Relaxed surfaces of CdV3Mg4F16 (Imm2)

Miller indices refer to the conventional cell with roughly a = 6.7 Å, b = 6.7 Å, c = 12.7 Å. A slab's termination, or an adsorbate's site, needn't be the most stable one. Unless it was free, the lattice is the bulk crystal's, which may come from another functional.

A (100) slab with H added as an adsorbate (3 Cd, 48 F, 1 H, 12 Mg and 9 V atoms, net moment 9.7 μB), relaxed in r2SCAN with the first 44 atoms held:
73
Lattice="6.7288 0 0 0 12.6885 0 0 0 23.9392" pbc="T T F"
F 0 0.032 6.047
F 0 3.136 6.121
F 0 9.587 6.118
F 0 6.31 6.201
Mg 0 1.568 7.202
Mg 0 11.177 7.183
F 2.079 1.469 7.327
F 4.65 1.469 7.327
F 2.023 4.609 7.257
F 4.706 4.609 7.257
Mg 0 4.692 7.274
Cd 3.364 6.325 7.268
V 0 7.978 7.348
F 2.065 8.076 7.252
F 4.664 8.076 7.252
F 2.08 11.243 7.288
F 4.649 11.243 7.288
V 3.364 3.071 7.417
V 3.364 9.638 7.4
Mg 3.364 0.008 7.558
F 0 0.018 8.543
F 0 3.149 8.638
F 0 9.673 8.647
F 0 6.262 8.717
F 3.364 3.296 9.433
F 3.364 9.477 9.431
F 3.364 6.377 9.462
F 3.364 12.62 9.468
V 3.364 1.642 10.72
F 1.355 1.718 10.72
F 5.374 1.718 10.72
V 0 3.274 10.72
Mg 3.364 4.843 10.72
F 1.367 4.861 10.72
F 5.362 4.861 10.72
Mg 0 6.345 10.72
F 1.355 7.859 10.72
Mg 3.364 7.914 10.72
F 5.374 7.859 10.72
V 0 9.46 10.72
F 1.436 10.968 10.72
Mg 3.364 11.031 10.72
F 5.293 10.968 10.72
Cd 0 12.657 10.72
F 3.364 3.27 11.971
F 3.364 6.366 11.991
F 3.364 9.519 11.963
F 3.364 12.618 11.976
F 0 6.322 12.688
F 0 3.135 12.752
F 0 9.627 12.772
F 0 12.674 12.895
F 1.935 8.09 13.808
F 4.794 8.09 13.808
Mg 3.364 12.666 13.9
V 3.364 3.106 13.989
V 0 7.963 13.992
V 3.364 9.544 13.987
F 2.079 1.46 14.103
F 4.649 1.461 14.103
F 2.003 4.63 14.066
F 4.726 4.629 14.066
Mg 0 4.705 14.113
Mg 0 1.558 14.243
F 2.077 11.181 14.156
F 4.651 11.181 14.156
Mg 0 11.158 14.266
Cd 3.365 6.327 14.692
F 6.728 6.427 15.143
F 0 9.476 15.243
F 0 3.157 15.274
F 0 0.009 15.391
H 3.366 7.153 16.175

A (100) slab (3 Cd, 48 F, 12 Mg and 9 V atoms, net moment 9 μB), relaxed in r2SCAN with the first 44 atoms held:
72
Lattice="6.7288 0 0 0 12.6885 0 0 0 23.9392" pbc="T T F"
F 0 0.032 6.047
F 0 3.136 6.121
F 0 9.587 6.118
F 0 6.31 6.201
Mg 0 1.568 7.202
Mg 0 11.177 7.183
F 2.079 1.469 7.327
F 4.65 1.469 7.327
F 2.023 4.609 7.257
F 4.706 4.609 7.257
Mg 0 4.692 7.274
Cd 3.364 6.325 7.268
V 0 7.978 7.348
F 2.065 8.076 7.252
F 4.664 8.076 7.252
F 2.08 11.243 7.288
F 4.649 11.243 7.288
V 3.364 3.071 7.417
V 3.364 9.638 7.4
Mg 3.364 0.008 7.558
F 0 0.018 8.543
F 0 3.149 8.638
F 0 9.673 8.647
F 0 6.262 8.717
F 3.364 3.296 9.433
F 3.364 9.477 9.431
F 3.364 6.377 9.462
F 3.364 12.62 9.468
V 3.364 1.642 10.72
F 1.355 1.718 10.72
F 5.374 1.718 10.72
V 0 3.274 10.72
Mg 3.364 4.843 10.72
F 1.367 4.861 10.72
F 5.362 4.861 10.72
Mg 0 6.345 10.72
F 1.355 7.859 10.72
Mg 3.364 7.914 10.72
F 5.374 7.859 10.72
V 0 9.46 10.72
F 1.436 10.968 10.72
Mg 3.364 11.031 10.72
F 5.293 10.968 10.72
Cd 0 12.657 10.72
F 3.364 3.296 12.007
F 3.364 6.377 11.977
F 3.364 9.477 12.008
F 3.364 12.621 11.971
F 0 6.263 12.723
F 0 3.151 12.802
F 0 9.675 12.793
F 0 0.021 12.896
Mg 3.364 0.009 13.882
V 3.364 3.074 14.023
V 3.364 9.64 14.04
F 2.079 1.471 14.111
F 4.65 1.471 14.111
V 0 7.979 14.091
Mg 0 1.569 14.237
F 2.023 4.612 14.183
F 4.706 4.611 14.183
Mg 0 4.694 14.166
Cd 3.365 6.327 14.171
F 2.065 8.077 14.188
F 4.664 8.078 14.188
F 2.079 11.245 14.152
F 4.649 11.245 14.152
Mg 0 11.178 14.256
F 6.728 6.311 15.239
F 0 3.138 15.318
F 0 9.588 15.32
F 0 0.034 15.392

A (100) slab (3 Cd, 48 F, 12 Mg and 9 V atoms, net moment 9 μB), relaxed in HSE06+D4 with the first 44 atoms held:
72
Lattice="6.7288 0 0 0 12.6885 0 0 0 23.9392" pbc="T T F"
F 0 0.032 6.047
F 0 3.136 6.121
F 0 9.587 6.118
F 0 6.31 6.201
Mg 0 1.568 7.202
Mg 0 11.177 7.183
F 2.079 1.469 7.327
F 4.65 1.469 7.327
F 2.023 4.609 7.257
F 4.706 4.609 7.257
Mg 0 4.692 7.274
Cd 3.364 6.325 7.268
V 0 7.978 7.348
F 2.065 8.076 7.252
F 4.664 8.076 7.252
F 2.08 11.243 7.288
F 4.649 11.243 7.288
V 3.364 3.071 7.417
V 3.364 9.638 7.4
Mg 3.364 0.008 7.558
F 0 0.018 8.543
F 0 3.149 8.638
F 0 9.673 8.647
F 0 6.262 8.717
F 3.364 3.296 9.433
F 3.364 9.477 9.431
F 3.364 6.377 9.462
F 3.364 12.62 9.468
V 3.364 1.642 10.72
F 1.355 1.718 10.72
F 5.374 1.718 10.72
V 0 3.274 10.72
Mg 3.364 4.843 10.72
F 1.367 4.861 10.72
F 5.362 4.861 10.72
Mg 0 6.345 10.72
F 1.355 7.859 10.72
Mg 3.364 7.914 10.72
F 5.374 7.859 10.72
V 0 9.46 10.72
F 1.436 10.968 10.72
Mg 3.364 11.031 10.72
F 5.293 10.968 10.72
Cd 0 12.657 10.72
F 3.364 3.296 12.006
F 3.364 6.377 11.973
F 3.364 9.477 12.004
F 3.364 12.621 11.971
F 0 6.262 12.722
F 0 3.151 12.803
F 0 9.663 12.795
F 0 0.016 12.896
Mg 3.364 0.006 13.879
V 3.364 3.074 14.022
V 3.364 9.637 14.036
F 2.084 1.471 14.113
F 4.645 1.471 14.113
V 0 7.973 14.107
Mg 0 1.564 14.236
F 2.027 4.617 14.194
F 4.702 4.617 14.194
Mg 0 4.691 14.169
Cd 3.364 6.324 14.159
F 2.075 8.066 14.199
F 4.654 8.066 14.199
F 2.084 11.242 14.153
F 4.645 11.242 14.153
Mg 0 11.174 14.256
F 0 3.132 15.315
F 0 6.294 15.254
F 0 9.594 15.328
F 0 0.031 15.39

A (100) slab with H added as an adsorbate (3 Cd, 48 F, 1 H, 12 Mg and 9 V atoms, net moment 10 μB), relaxed in HSE06+D4 with the first 44 atoms held:
73
Lattice="6.7288 0 0 0 12.6885 0 0 0 23.9392" pbc="T T F"
F 0 0.032 6.047
F 0 3.136 6.121
F 0 9.587 6.118
F 0 6.31 6.201
Mg 0 1.568 7.202
Mg 0 11.177 7.183
F 2.079 1.469 7.327
F 4.65 1.469 7.327
F 2.023 4.609 7.257
F 4.706 4.609 7.257
Mg 0 4.692 7.274
Cd 3.364 6.325 7.268
V 0 7.978 7.348
F 2.065 8.076 7.252
F 4.664 8.076 7.252
F 2.08 11.243 7.288
F 4.649 11.243 7.288
V 3.364 3.071 7.417
V 3.364 9.638 7.4
Mg 3.364 0.008 7.558
F 0 0.018 8.543
F 0 3.149 8.638
F 0 9.673 8.647
F 0 6.262 8.717
F 3.364 3.296 9.433
F 3.364 9.477 9.431
F 3.364 6.377 9.462
F 3.364 12.62 9.468
V 3.364 1.642 10.72
F 1.355 1.718 10.72
F 5.374 1.718 10.72
V 0 3.274 10.72
Mg 3.364 4.843 10.72
F 1.367 4.861 10.72
F 5.362 4.861 10.72
Mg 0 6.345 10.72
F 1.355 7.859 10.72
Mg 3.364 7.914 10.72
F 5.374 7.859 10.72
V 0 9.46 10.72
F 1.436 10.968 10.72
Mg 3.364 11.031 10.72
F 5.293 10.968 10.72
Cd 0 12.657 10.72
F 3.364 3.27 11.988
F 3.364 6.365 12.022
F 3.364 9.522 11.971
F 3.364 12.61 11.989
F 0 6.366 12.707
F 0 3.12 12.802
F 0 9.609 12.797
F 0 12.658 12.913
F 1.886 8.105 13.75
F 4.842 8.106 13.75
Mg 3.364 12.644 13.9
V 3.364 3.076 13.995
V 0 7.968 13.989
V 3.364 9.528 13.983
F 2.086 1.439 14.129
F 4.642 1.439 14.129
F 1.998 4.603 14.113
F 4.731 4.603 14.112
Mg 0 4.656 14.132
F 2.08 11.156 14.181
F 4.647 11.155 14.181
Mg 0 1.543 14.254
Mg 0 11.155 14.269
Cd 3.365 6.325 14.577
F 6.728 6.454 15.131
F 0 9.436 15.244
F 0 3.13 15.317
F 0 12.677 15.406
H 3.366 7.33 15.958
